Relaxed point defects in Ag2GeO3 (P212121)

Each is one defect in a periodic cell, named by the atoms that it adds and removes. Nearby atoms may have rearranged, and its site needn't be the most stable one. Unless it was free, the lattice is the bulk crystal's, which may come from another functional.

One interstitial H atom (Ag32Ge16HO48, charge +1), loosely relaxed in r2SCAN:
97
Lattice="9.3054 6.9873 0 9.3054 -6.9873 0 0 6.9873 -10.5697" pbc="T T T"
H 8.984 12.784 -10.405
O 7.746 11.139 -10.289
O 12.29 11.154 -10.169
O 12.33 4.069 -10.148
O 7.696 4.168 -10.135
O 7.976 1.293 -9.863
Ge 11.568 2.53 -9.866
Ge 6.823 2.685 -9.858
O 3.408 8.124 -9.907
O 8.066 8.221 -9.932
O 12.71 8.232 -9.907
Ge 6.932 9.622 -9.934
Ge 11.537 9.602 -9.901
Ag 11.222 6.099 -9.283
Ag 6.563 6.14 -9.228
Ag 15.838 6.096 -9.217
Ag 1.982 6.093 -9.137
O 6.131 9.583 -8.363
O 10.699 2.461 -8.335
O 6.01 2.584 -8.301
O 10.697 9.522 -8.348
Ag 9.226 4.237 -8.196
Ag 13.869 4.223 -8.183
Ag 4.554 4.281 -8.126
Ag 9.245 11.2 -8.071
Ag 9.393 7.723 -7.697
Ag 4.795 7.811 -7.662
Ag 14.029 7.756 -7.665
Ag 9.386 0.739 -7.599
O 12.558 6 -7.589
O 7.888 6.01 -7.518
O 17.228 5.97 -7.545
O 3.336 6.046 -7.431
Ag 2.732 2.613 -6.605
Ag 7.386 2.629 -6.592
Ag 12.048 2.599 -6.621
Ag 7.419 9.584 -6.597
Ge 7.084 -0.927 -5.984
O 10.574 4.689 -5.999
Ge 7.071 6.095 -5.956
Ge 11.725 6.08 -6.037
Ge 11.758 -0.891 -5.903
O 1.307 4.699 -5.889
O 5.931 4.7 -5.891
O 15.254 4.663 -5.949
O 6.274 0.603 -5.755
O 10.938 0.632 -5.683
O 6.284 7.629 -5.687
O 10.924 7.603 -5.746
O 8.615 2.883 -4.853
O 13.254 2.862 -4.884
O 3.937 2.872 -4.846
O 17.915 2.87 -4.834
O 8.261 -1.196 -4.652
Ge 9.416 4.418 -4.652
O 12.918 5.79 -4.721
Ge 9.412 -2.586 -4.579
O 12.912 -1.196 -4.559
Ge 4.749 4.393 -4.572
Ge 14.055 4.39 -4.636
O 8.274 5.811 -4.645
Ag 5.032 0.849 -4.008
Ag 9.732 7.883 -3.974
Ag 9.738 0.883 -3.945
Ag 14.395 0.887 -3.942
O 10.299 4.52 -3.114
O 14.853 4.496 -3.064
O 10.219 -2.518 -3.011
Ag 6.994 2.636 -2.989
O 5.583 4.43 -3.017
Ag 2.426 2.747 -2.895
Ag 11.749 2.734 -2.922
Ag 16.363 2.761 -2.916
Ag 11.615 6.24 -2.556
Ag 6.891 -0.747 -2.427
Ag 11.566 -0.749 -2.362
Ag 6.887 6.184 -2.396
O 3.726 0.937 -2.224
O 17.677 0.92 -2.228
O 8.386 0.967 -2.244
O 13.059 0.986 -2.231
Ag 8.883 4.172 -1.535
Ag 8.878 -2.613 -1.317
Ag 13.549 -2.617 -1.301
Ag 13.516 4.41 -1.337
O 10.432 -4.833 -0.659
Ge 4.59 0.883 -0.678
Ge 9.227 0.894 -0.692
Ge 13.878 0.935 -0.671
O 5.718 2.294 -0.654
O 10.392 2.274 -0.681
O 15.009 2.348 -0.651
Ge 9.09 -5.985 -0.643
O 5.405 -0.637 -0.431
O 10.014 -0.641 -0.436
O 14.685 -0.59 -0.403
O 9.732 6.366 -0.128

One interstitial H atom (Ag32Ge16HO48, charge -1), loosely relaxed in r2SCAN:
97
Lattice="9.3054 6.9873 0 9.3054 -6.9873 0 0 6.9873 -10.5697" pbc="T T T"
O 12.313 4.065 -10.156
O 12.323 11.134 -10.153
O 7.673 4.084 -10.105
O 7.712 11.113 -10.096
O 3.37 8.145 -9.964
O 7.977 1.17 -9.873
Ge 11.513 2.537 -9.899
Ge 6.844 2.571 -9.85
O 8.065 8.19 -9.881
O 12.645 8.202 -9.903
Ge 11.52 9.61 -9.879
Ge 6.919 9.584 -9.837
Ag 11.214 6.045 -9.268
Ag 1.879 6.096 -9.243
Ag 6.568 6.057 -9.193
Ag 15.836 6.057 -9.234
O 5.998 2.504 -8.299
O 10.728 2.458 -8.316
O 6.067 9.468 -8.294
O 10.701 9.54 -8.322
Ag 9.235 4.172 -8.169
Ag 13.881 4.161 -8.167
Ag 4.543 4.222 -8.131
Ag 9.238 11.223 -8.12
Ag 9.373 0.73 -7.687
Ag 4.745 7.697 -7.68
Ag 9.382 7.708 -7.743
Ag 14.016 7.686 -7.694
O 12.591 5.904 -7.571
O 7.919 5.934 -7.514
O 3.245 5.986 -7.519
O 17.222 5.971 -7.521
Ag 2.748 2.564 -6.569
Ag 7.388 2.593 -6.599
Ag 12.074 2.553 -6.593
Ag 7.416 9.576 -6.577
Ge 7.084 -0.924 -5.968
Ge 11.727 -0.91 -5.958
Ge 11.72 6.04 -6.035
Ge 7.11 6.067 -5.952
O 10.597 4.626 -5.938
O 1.293 4.674 -5.882
O 5.966 4.676 -5.879
O 15.243 4.676 -5.91
O 10.867 7.55 -5.914
O 6.276 0.607 -5.766
O 10.906 0.608 -5.716
O 6.306 7.595 -5.712
O 3.948 2.896 -4.813
O 8.563 2.892 -4.831
O 13.26 2.879 -4.836
O 17.878 2.914 -4.81
O 12.884 5.808 -4.68
Ge 9.411 -2.564 -4.552
O 8.256 -1.178 -4.628
O 12.932 -1.16 -4.645
Ge 4.756 4.421 -4.577
Ge 9.424 4.392 -4.593
Ge 14.037 4.423 -4.6
O 8.32 5.822 -4.643
Ag 5.168 0.904 -3.985
Ag 9.705 0.923 -3.961
Ag 14.393 0.919 -3.96
Ag 9.644 7.959 -4.047
O 10.229 -2.443 -2.996
O 10.252 4.437 -3.038
O 5.56 4.519 -3.005
O 14.85 4.525 -3.034
H 1.605 0.988 -2.867
Ag 2.389 2.692 -2.915
Ag 11.712 2.738 -2.877
Ag 7.061 2.795 -2.847
Ag 16.312 2.799 -2.805
Ag 6.9 -0.734 -2.366
Ag 11.534 -0.695 -2.413
Ag 6.838 6.247 -2.361
Ag 11.506 6.307 -2.411
O 3.932 0.972 -2.263
O 8.366 1.007 -2.217
O 13.023 0.994 -2.23
O 17.51 0.983 -2.179
Ag 8.868 -2.579 -1.286
Ag 13.487 -2.617 -1.328
Ag 8.883 4.417 -1.313
Ag 13.502 4.44 -1.328
Ge 9.13 -6.083 -0.676
Ge 4.629 0.897 -0.661
Ge 9.212 0.922 -0.672
Ge 13.823 0.909 -0.657
O 10.264 -4.679 -0.597
O 5.747 2.313 -0.588
O 10.35 2.32 -0.643
O 14.961 2.309 -0.607
O 5.409 -0.638 -0.361
O 10.01 -0.608 -0.43
O 14.587 -0.632 -0.384
O 9.973 6.384 -0.415

One interstitial Li atom (Ag32Ge16LiO48, charge +1), loosely relaxed in r2SCAN:
97
Lattice="9.3054 6.9873 0 9.3054 -6.9873 0 0 6.9873 -10.5697" pbc="T T T"
O 12.362 4.181 -10.159
O 7.72 4.109 -10.129
O 7.704 11.124 -10.13
O 12.38 11.055 -10.114
O 8.068 1.179 -9.927
Ge 6.927 2.577 -9.872
Ge 11.566 2.641 -9.876
O 12.685 8.125 -9.944
O 3.415 8.247 -9.904
O 8.058 8.201 -9.941
Ge 11.551 9.539 -9.879
Ge 6.909 9.589 -9.891
Li 13.175 5.885 -9.624
Ag 1.928 6.097 -9.26
Ag 6.568 6.102 -9.266
Ag 15.917 6.119 -9.215
Ag 10.785 6.03 -9.131
O 6.079 2.481 -8.329
O 10.741 2.544 -8.32
O 6.101 9.46 -8.324
O 10.725 9.457 -8.323
Ag 4.584 4.223 -8.189
Ag 9.239 11.199 -8.178
Ag 9.098 4.085 -8.078
Ag 13.907 4.07 -7.922
Ag 9.398 0.751 -7.693
Ag 4.73 7.704 -7.684
O 12.506 5.934 -7.65
O 7.901 5.988 -7.552
Ag 14.039 7.749 -7.582
Ag 9.289 7.82 -7.593
O 3.233 5.984 -7.538
O 17.227 5.988 -7.498
Ag 2.748 2.614 -6.599
Ag 7.357 2.553 -6.556
Ag 7.384 9.619 -6.57
Ag 12.013 2.552 -6.547
Ge 11.706 -0.923 -5.985
O 5.915 4.689 -5.961
O 10.572 4.673 -5.963
Ge 7.065 6.077 -5.999
Ge 11.724 6.055 -6.047
Ge 7.088 -0.922 -5.945
O 1.256 4.669 -5.937
O 15.248 4.668 -5.896
O 10.925 7.584 -5.793
O 6.245 0.588 -5.707
O 10.891 0.598 -5.728
O 6.262 7.606 -5.748
O 3.954 2.878 -4.857
O 8.598 2.882 -4.856
O 13.242 2.877 -4.832
O 17.895 2.868 -4.828
O 12.89 -1.188 -4.655
O 8.253 5.806 -4.675
O 12.913 5.806 -4.724
Ge 9.402 -2.592 -4.589
O 8.253 -1.199 -4.608
Ge 4.743 4.418 -4.627
Ge 9.4 4.413 -4.617
Ge 14.043 4.407 -4.579
Ag 9.723 0.903 -3.97
Ag 14.4 0.894 -3.99
Ag 9.735 7.858 -4.006
Ag 5.072 0.898 -3.944
O 5.595 4.528 -3.079
O 10.227 4.512 -3.061
O 10.25 -2.516 -3.044
O 14.858 4.507 -3.021
Ag 2.383 2.718 -2.917
Ag 7.064 2.798 -2.894
Ag 11.71 2.766 -2.884
Ag 16.373 2.763 -2.895
Ag 6.899 -0.725 -2.381
Ag 11.561 -0.729 -2.418
Ag 6.928 6.266 -2.444
Ag 11.574 6.252 -2.433
O 8.367 1.038 -2.27
O 13.078 0.986 -2.266
O 3.729 1.003 -2.226
O 17.719 0.976 -2.238
Ag 13.537 -2.661 -1.408
Ag 8.887 -2.604 -1.333
Ag 8.901 4.418 -1.318
Ag 13.533 4.393 -1.303
Ge 9.259 -6.067 -0.688
Ge 4.57 0.932 -0.674
Ge 9.208 0.945 -0.725
Ge 13.892 0.954 -0.711
O 10.387 2.309 -0.661
O 15.068 2.298 -0.655
O 10.389 -4.656 -0.631
O 5.72 2.326 -0.645
O 9.999 -0.596 -0.503
O 5.36 -0.602 -0.425
O 10.069 6.382 -0.439
O 14.554 -0.623 -0.29

One interstitial Cu atom (Ag32CuGe16O48, charge +1), loosely relaxed in r2SCAN:
97
Lattice="9.3054 6.9873 0 9.3054 -6.9873 0 0 6.9873 -10.5697" pbc="T T T"
O 7.659 4.079 -10.166
O 12.42 11.101 -10.154
O 12.294 4.121 -10.104
O 7.672 11.179 -10.143
O 3.419 8.184 -9.957
O 8.028 1.159 -9.895
Ge 6.874 2.545 -9.878
Ge 11.55 2.561 -9.877
O 12.648 8.145 -9.914
O 8.015 8.305 -9.95
Ge 11.581 9.598 -9.884
Ge 6.845 9.665 -9.891
Ag 6.211 5.91 -9.334
Ag 1.944 6.083 -9.262
Ag 15.831 6.109 -9.205
Ag 11.335 6.094 -9.129
Cu 8.767 6.243 -9.129
O 10.792 2.37 -8.294
O 6.068 2.488 -8.305
O 6.049 9.516 -8.323
O 10.752 9.598 -8.33
Ag 9.22 11.255 -8.188
Ag 4.5 4.105 -8.073
Ag 13.874 4.213 -8.138
Ag 9.278 3.971 -8.039
Ag 9.386 0.675 -7.672
O 7.708 5.761 -7.659
Ag 4.724 7.737 -7.697
Ag 14.051 7.761 -7.647
O 3.271 5.963 -7.544
O 17.183 5.984 -7.504
O 12.685 5.998 -7.398
Ag 9.513 7.918 -7.329
Ag 2.731 2.601 -6.552
Ag 7.376 2.55 -6.562
Ag 12.101 2.564 -6.568
Ag 7.387 9.623 -6.591
Ge 11.742 -0.919 -5.991
Ge 7.061 6.046 -6.025
Ge 7.067 -0.926 -5.94
O 1.289 4.681 -5.92
O 5.937 4.65 -5.896
O 10.638 4.655 -5.907
O 15.25 4.651 -5.896
Ge 11.802 6.033 -5.874
O 6.285 7.588 -5.803
O 6.276 0.601 -5.663
O 10.936 0.608 -5.744
O 11.005 7.565 -5.6
O 17.955 2.852 -4.866
O 13.275 2.832 -4.809
O 3.938 2.882 -4.816
O 8.597 2.883 -4.847
O 8.313 5.828 -4.762
O 12.93 -1.173 -4.666
Ge 9.41 -2.586 -4.599
O 8.259 -1.203 -4.621
Ge 4.748 4.406 -4.574
Ge 9.415 4.404 -4.604
Ge 14.099 4.348 -4.55
O 12.942 5.731 -4.521
Ag 5.068 0.904 -3.95
Ag 9.755 0.902 -4.003
Ag 14.398 0.862 -3.988
Ag 9.738 7.86 -3.895
O 10.229 -2.458 -3.03
O 14.97 4.404 -3.02
O 5.563 4.519 -3.013
O 10.208 4.498 -3.034
Ag 16.381 2.679 -2.852
Ag 2.382 2.809 -2.871
Ag 7.066 2.782 -2.906
Ag 11.724 2.755 -2.904
Ag 11.567 -0.746 -2.496
Ag 6.937 -0.731 -2.425
Ag 6.89 6.24 -2.404
Ag 11.578 6.236 -2.352
O 8.444 1.01 -2.281
O 3.684 1.075 -2.286
O 13.015 0.918 -2.23
O 17.671 0.949 -2.201
Ag 8.882 -2.627 -1.331
Ag 13.495 -2.571 -1.296
Ag 13.582 4.348 -1.346
Ag 8.872 4.411 -1.322
Ge 4.556 0.982 -0.758
Ge 13.839 0.859 -0.667
Ge 9.198 1.03 -0.703
O 10.421 2.331 -0.67
O 5.695 2.378 -0.674
Ge 9.213 -6.103 -0.649
O 10.336 -4.693 -0.608
O 5.356 -0.559 -0.617
O 14.985 2.247 -0.618
O 14.641 -0.66 -0.386
O 10.044 6.357 -0.425
O 9.785 -0.554 -0.15

One interstitial Mg atom (Ag32Ge16MgO48, charge +2), loosely relaxed in r2SCAN:
97
Lattice="9.3054 6.9873 0 9.3054 -6.9873 0 0 6.9873 -10.5697" pbc="T T T"
O 12.233 4.188 -10.189
O 7.693 11.208 -10.187
O 12.586 11.233 -10.153
O 7.772 4.011 -10.136
O 3.538 8.285 -9.961
O 8.099 1.078 -9.902
Ge 11.584 2.578 -9.918
O 8.252 8.332 -9.903
O 12.676 8.307 -9.915
Ge 6.992 9.631 -9.929
Ge 11.653 9.792 -9.877
Ge 6.968 2.483 -9.849
Mg 12.209 6.157 -9.723
Ag 6.438 5.963 -9.312
Ag 1.994 6.139 -9.259
Ag 15.751 6.065 -9.237
Ag 9.255 6.095 -8.985
O 6.12 9.495 -8.398
O 6.103 2.432 -8.316
O 10.866 2.351 -8.331
O 10.843 9.768 -8.321
Ag 9.229 11.317 -8.196
Ag 13.888 4.131 -8.096
Ag 4.618 4.174 -8.085
Ag 9.125 3.635 -7.95
Ag 9.391 0.657 -7.663
O 12.476 5.973 -7.732
Ag 4.777 7.706 -7.734
O 7.744 5.586 -7.604
Ag 14.007 7.74 -7.591
O 3.274 5.977 -7.526
O 17.148 5.985 -7.547
Ag 9.398 8.247 -7.318
Ag 12.12 2.52 -6.585
Ag 7.289 9.703 -6.557
Ag 2.788 2.668 -6.529
Ag 7.265 2.478 -6.436
Ge 11.698 6.009 -6.136
Ge 7.052 -0.947 -5.974
Ge 11.735 -0.912 -5.984
O 10.553 4.617 -6.027
O 15.215 4.646 -5.96
Ge 7.062 5.994 -6.027
O 5.895 4.631 -5.874
O 1.285 4.683 -5.89
O 10.906 0.611 -5.762
O 10.927 7.544 -5.806
O 6.314 7.559 -5.847
O 6.183 0.541 -5.7
O 13.269 2.837 -4.835
O 8.571 2.867 -4.774
O 17.901 2.883 -4.84
O 12.873 5.76 -4.794
O 3.922 2.891 -4.729
O 8.297 5.803 -4.743
Ge 9.394 -2.566 -4.581
O 8.234 -1.187 -4.643
O 12.914 -1.156 -4.643
Ge 9.418 4.393 -4.635
Ge 14.033 4.395 -4.624
Ge 4.735 4.424 -4.53
Ag 9.813 0.888 -3.972
Ag 14.432 0.88 -4.043
Ag 9.742 7.839 -3.997
Ag 5.069 0.855 -3.94
O 10.255 4.537 -3.093
O 14.917 4.507 -3.104
O 10.205 -2.455 -3.008
O 5.613 4.567 -3.001
Ag 2.358 2.738 -2.893
Ag 7.133 2.683 -2.885
Ag 16.374 2.721 -2.913
Ag 11.769 2.796 -2.922
Ag 11.618 -0.755 -2.501
Ag 11.628 6.245 -2.46
Ag 6.957 6.254 -2.533
Ag 7.016 -0.716 -2.398
O 3.754 1.019 -2.25
O 13.096 0.952 -2.265
O 8.654 0.888 -2.166
O 17.708 0.918 -2.227
Ag 13.553 -2.681 -1.353
Ag 8.902 4.445 -1.371
Ag 13.651 4.404 -1.387
Ag 8.921 -2.648 -1.307
Ge 9.269 -6.153 -0.685
O 10.391 -4.73 -0.651
Ge 13.855 0.948 -0.683
Ge 4.664 0.957 -0.744
O 15.152 2.161 -0.663
O 5.872 2.305 -0.74
O 10.51 2.529 -0.675
Ge 9.474 1.066 -0.634
O 5.473 -0.574 -0.54
O 10.14 6.332 -0.455
O 14.099 -0.687 -0.053
O 10.45 -0.321 -0.074

One interstitial B atom (Ag32BGe16O48, charge +3), loosely relaxed in r2SCAN:
97
Lattice="9.3054 6.9873 0 9.3054 -6.9873 0 0 6.9873 -10.5697" pbc="T T T"
Ag 11.175 12.286 -10.326
O 7.702 11.074 -10.208
Ge 11.551 2.588 -10.042
O 12.425 4.047 -10.035
O 7.814 4.082 -10.021
O 3.329 7.97 -9.954
O 8.091 1.222 -9.872
O 8.008 8.156 -9.879
Ge 6.897 9.567 -9.865
O 12.568 10.822 -9.853
Ge 6.908 2.599 -9.796
O 12.752 7.979 -9.815
Ge 11.595 9.343 -9.734
Ag 15.893 6.081 -9.25
Ag 11.151 6.039 -9.221
Ag 6.569 6.101 -9.13
B 2.803 7.699 -8.641
O 11.199 1.759 -8.411
O 6.103 9.597 -8.288
Ag 9.231 11.199 -8.278
O 6.087 2.454 -8.247
O 10.701 9.38 -8.223
Ag 9.184 4.234 -8.148
Ag 13.937 4.294 -8.06
Ag 4.596 4.274 -8.02
O 2.998 6.585 -7.847
Ag 9.356 7.708 -7.61
Ag 14.032 7.656 -7.614
Ag 9.074 0.938 -7.525
O 12.48 5.918 -7.533
O 17.173 5.96 -7.537
O 7.877 6.073 -7.441
Ag 4.978 7.929 -7.309
Ag 2.71 2.59 -6.553
Ag 7.482 9.684 -6.59
Ag 7.276 2.702 -6.519
Ag 12.07 2.692 -6.452
Ge 11.589 -0.668 -6.115
O 1.266 4.862 -6.126
Ge 7.056 -0.902 -5.974
O 10.492 4.613 -5.994
O 5.874 4.769 -5.98
Ge 11.662 6.023 -5.974
O 15.239 4.675 -5.88
Ge 7.09 6.115 -5.87
O 10.753 0.813 -5.79
O 6.207 0.606 -5.712
O 10.903 7.557 -5.669
O 6.368 7.667 -5.524
O 3.621 6.009 -4.992
O 18.065 2.948 -4.925
O 3.867 2.982 -4.855
O 8.466 2.857 -4.808
Ge 9.483 -2.479 -4.687
O 8.287 -1.129 -4.678
O 13.296 2.877 -4.712
Ge 4.644 4.534 -4.677
Ge 9.364 4.339 -4.596
O 8.248 5.752 -4.554
O 12.845 5.755 -4.643
Ge 14.066 4.434 -4.547
Ag 4.989 0.91 -3.986
Ag 9.685 7.928 -3.964
Ag 9.667 0.95 -3.915
Ag 14.413 0.93 -3.816
O 10.326 -2.382 -3.136
O 10.253 4.379 -3.077
O 5.443 4.615 -3.113
O 14.902 4.615 -3
Ag 2.422 2.771 -2.926
Ag 6.907 2.787 -2.9
Ag 16.362 2.945 -2.9
Ag 11.717 2.701 -2.794
Ag 11.581 -0.678 -2.465
Ag 6.94 -0.65 -2.491
Ag 11.562 6.209 -2.537
Ag 6.942 6.25 -2.387
O 17.577 1.211 -2.306
O 3.729 0.948 -2.173
O 8.358 1.046 -2.164
O 13.032 0.979 -2.125
Ag 8.891 -2.503 -1.358
Ag 8.848 4.266 -1.413
Ag 13.529 -2.559 -1.317
Ag 13.572 4.313 -1.248
Ge 9.088 -5.975 -0.769
O 10.327 -4.63 -0.691
Ge 4.695 0.744 -0.729
O 9.84 6.448 -0.734
Ge 9.209 0.895 -0.622
Ge 13.932 0.861 -0.608
O 14.771 -0.66 -0.46
O 10.434 2.231 -0.528
O 5.627 2.251 -0.542
O 15.022 2.3 -0.541
O 9.996 -0.646 -0.392
O 5.394 -0.776 -0.313

One interstitial B atom (Ag32BGe16O48, charge +1), loosely relaxed in r2SCAN:
97
Lattice="9.3054 6.9873 0 9.3054 -6.9873 0 0 6.9873 -10.5697" pbc="T T T"
Ag 11.127 12.279 -10.345
O 7.593 4.151 -10.249
O 7.642 11.043 -10.174
O 12.42 3.94 -9.986
O 3.366 7.366 -9.982
O 8.046 1.295 -9.887
Ge 6.832 2.636 -9.869
O 12.714 7.972 -9.868
O 8.033 8.158 -9.884
O 12.571 10.831 -9.903
Ge 11.594 9.363 -9.757
Ge 6.857 9.521 -9.843
Ge 10.897 3.151 -9.562
Ag 15.926 6.12 -9.253
Ag 6.608 6.069 -9.21
Ag 11.178 6.065 -9.244
B 2.889 7.557 -8.729
O 11.441 1.668 -8.41
O 6.039 2.547 -8.293
Ag 9.232 11.237 -8.296
Ag 9.193 4.249 -8.212
Ag 13.904 4.294 -8.199
O 10.708 9.383 -8.24
O 6.121 9.531 -8.239
Ag 4.563 4.367 -8.026
O 3.045 6.486 -7.765
Ag 9.179 1.104 -7.615
Ag 9.365 7.662 -7.607
Ag 14.062 7.723 -7.64
O 7.94 -0.918 -7.542
O 12.541 6.032 -7.489
O 7.886 5.941 -7.443
Ag 5.025 7.782 -7.403
Ag 7.499 9.681 -6.607
Ag 2.712 2.599 -6.543
Ag 12.148 2.638 -6.527
Ag 7.277 2.732 -6.547
Ge 11.594 -0.673 -6.09
O 1.266 4.854 -6.111
Ge 7.088 -0.86 -5.999
O 15.231 4.737 -5.966
O 10.598 4.645 -5.892
O 5.846 4.749 -5.907
Ge 7.102 6.055 -5.865
Ge 11.714 6.076 -5.94
O 6.264 0.652 -5.692
O 10.748 0.798 -5.749
O 6.408 7.633 -5.58
O 10.884 7.58 -5.649
O 18.07 2.921 -4.964
O 12.893 -0.989 -4.908
O 8.505 2.891 -4.831
O 13.29 2.917 -4.758
O 3.806 2.992 -4.788
Ge 9.479 -2.506 -4.692
O 8.273 -1.164 -4.674
Ge 9.415 4.355 -4.57
Ge 4.608 4.527 -4.6
Ge 14.094 4.458 -4.601
O 12.906 5.813 -4.615
O 8.264 5.748 -4.54
Ag 5.023 0.922 -3.972
Ag 14.429 0.939 -3.883
Ag 9.671 0.971 -3.908
Ag 9.688 7.933 -3.93
O 10.312 -2.438 -3.141
O 14.947 4.563 -3.064
O 10.246 4.394 -3.014
O 5.412 4.618 -3.036
Ag 6.885 2.83 -2.889
Ag 16.356 2.897 -2.884
Ag 2.384 2.697 -2.752
Ag 11.758 2.731 -2.805
Ag 6.982 -0.644 -2.507
Ag 11.536 6.221 -2.498
Ag 11.561 -0.721 -2.448
Ag 6.944 6.287 -2.352
O 17.62 1.227 -2.267
O 3.75 0.88 -2.192
O 13.031 0.943 -2.196
O 8.357 1.162 -2.193
Ag 8.892 -2.533 -1.396
Ag 8.798 4.269 -1.378
Ag 13.634 4.372 -1.26
Ag 13.467 -2.653 -1.233
Ge 9.158 -5.909 -0.718
Ge 4.612 0.703 -0.671
Ge 13.89 0.814 -0.657
Ge 9.206 0.933 -0.662
O 9.688 6.417 -0.653
O 10.454 -4.683 -0.572
O 10.432 2.267 -0.55
O 14.953 2.258 -0.599
O 5.623 -0.713 -0.531
O 14.745 -0.691 -0.452
O 9.995 -0.608 -0.481
O 5.546 2.218 -0.46

One interstitial B atom (Ag32BGe16O48, charge +2, atomic moments summing to 0.8 μB), loosely relaxed in r2SCAN:
97
Lattice="9.3054 6.9873 0 9.3054 -6.9873 0 0 6.9873 -10.5697" pbc="T T T"
O 12.394 4.137 -10.524
O 13.917 6.018 -10.498
O 7.479 3.984 -10.251
O 7.609 11.23 -10.222
O 12.364 11.148 -10.145
Ge 6.844 2.41 -9.874
Ge 11.563 2.602 -9.918
B 13.285 4.975 -9.892
O 3.469 8.297 -9.892
O 8.035 8.309 -9.906
Ge 6.872 9.679 -9.907
Ge 11.461 9.685 -9.855
O 8.128 1.128 -9.83
O 12.567 8.256 -9.779
Ag 6.601 6.124 -9.326
Ag 15.985 6.161 -9.266
Ag 1.907 6.148 -9.229
Ag 11.1 6.218 -9.054
O 10.826 2.764 -8.354
O 6.033 2.42 -8.313
Ag 4.591 4.257 -8.251
O 6.034 9.61 -8.343
O 10.627 9.645 -8.305
Ag 9.149 4.249 -8.233
Ag 9.186 11.321 -8.073
Ag 14.069 4.438 -7.949
Ag 4.776 7.732 -7.687
Ag 9.478 0.862 -7.601
O 7.965 6.077 -7.64
Ag 9.341 7.893 -7.588
O 3.222 6.026 -7.547
Ag 14.046 7.77 -7.536
O 7.959 -0.92 -7.422
O 12.566 6.09 -7.445
Ag 7.404 2.597 -6.634
Ag 2.722 2.674 -6.597
Ag 12.116 2.653 -6.579
Ag 7.356 9.632 -6.578
O 5.962 4.719 -6.159
Ge 7.113 6.114 -6.091
Ge 11.741 -0.87 -5.969
Ge 7.095 -0.875 -5.891
O 10.632 4.692 -5.929
O 15.2 4.729 -5.877
Ge 11.724 6.116 -5.879
O 1.298 4.722 -5.843
O 6.281 7.613 -5.763
O 10.962 0.672 -5.705
O 10.925 7.652 -5.663
O 6.294 0.65 -5.63
O 8.639 2.849 -4.931
O 4.021 2.92 -4.895
O 13.254 2.877 -4.763
O 17.884 2.875 -4.833
Ge 4.844 4.454 -4.78
O 8.282 5.79 -4.763
O 3.7 5.845 -4.717
Ge 9.385 -2.589 -4.563
Ge 9.414 4.385 -4.642
O 12.909 5.812 -4.557
O 8.229 -1.208 -4.539
Ge 14.048 4.412 -4.512
Ag 9.746 0.888 -3.957
Ag 14.361 0.891 -3.95
Ag 9.619 7.829 -3.975
Ag 5.073 0.918 -3.913
O 5.826 4.562 -3.302
Ag 2.298 2.61 -3.137
O 10.199 4.48 -3.065
O 10.199 -2.579 -2.989
Ag 7.15 2.703 -2.953
O 14.909 4.464 -2.974
Ag 11.721 2.705 -2.864
Ag 16.352 2.727 -2.823
Ag 6.993 6.282 -2.579
Ag 11.483 -0.883 -2.48
Ag 6.909 -0.717 -2.351
Ag 11.549 6.236 -2.406
O 12.953 0.716 -2.166
O 3.698 1.04 -2.22
O 8.436 0.962 -2.218
O 17.669 0.979 -2.17
Ag 4.28 4.076 -1.883
Ag 8.87 4.415 -1.358
Ag 8.841 -2.6 -1.272
Ag 13.578 4.333 -1.287
Ge 4.585 0.94 -0.7
O 10.375 2.332 -0.665
O 5.708 2.354 -0.68
Ge 9.26 -6.09 -0.65
O 10.386 -4.663 -0.649
Ge 13.593 0.75 -0.551
Ge 9.218 0.936 -0.638
O 15.069 1.718 -0.587
O 5.344 -0.603 -0.447
O 10.098 6.374 -0.441
O 9.968 -0.602 -0.275
